Relaxed surfaces of Si2SSe3 (I212121)

Miller indices refer to the conventional cell with roughly a = 5.7 Å, b = 5.2 Å, c = 19.2 Å. A slab's termination, or an adsorbate's site, needn't be the most stable one. Unless it was free, the lattice is the bulk crystal's, which may come from another functional.

A (001) slab (8 S, 24 Se and 16 Si atoms), relaxed in r2SCAN+rVV10:
48
Lattice="5.6631 0 0 0 10.9224 0 0 0 32.3235" pbc="T T F"
Se 4.314 2.388 6.474
Se 4.314 7.85 6.474
Si 5.245 1.685 8.188
Si 5.245 7.146 8.188
Se 4.279 5.393 9.218
Se 4.279 10.854 9.218
Se 1.314 2.672 9.282
Se 1.314 8.133 9.282
Si 0.024 4.123 10.487
Si 0.024 9.584 10.487
S 4.248 2.908 11.549
S 4.248 8.37 11.549
S 1.429 5.332 11.56
S 1.429 10.793 11.56
Si 2.836 4.11 12.64
Si 2.836 9.572 12.64
Se 4.233 0.092 13.744
Se 1.436 2.668 13.741
Se 4.233 5.553 13.744
Se 1.436 8.129 13.741
Si 2.833 1.379 15.006
Si 2.833 6.84 15.006
Se 1.383 0.014 16.16
Se 4.28 2.744 16.163
Se 1.383 5.475 16.16
Se 4.28 8.206 16.163
Si 2.831 4.11 17.318
Si 2.831 9.571 17.318
Se 1.431 2.823 18.579
Se 4.228 5.399 18.582
Se 1.431 8.284 18.579
Se 4.228 10.86 18.582
Si 2.827 1.38 19.684
Si 2.827 6.841 19.684
S 1.415 0.178 20.774
S 4.234 2.601 20.763
S 1.415 5.639 20.774
S 4.234 8.062 20.763
Si 5.639 1.392 21.837
Si 5.639 6.853 21.837
Se 4.349 5.403 23.042
Se 4.349 10.864 23.042
Se 1.384 2.662 23.105
Se 1.384 8.123 23.105
Si 0.418 4.416 24.136
Si 0.418 9.877 24.136
Se 1.349 5.119 25.849
Se 1.349 10.58 25.849
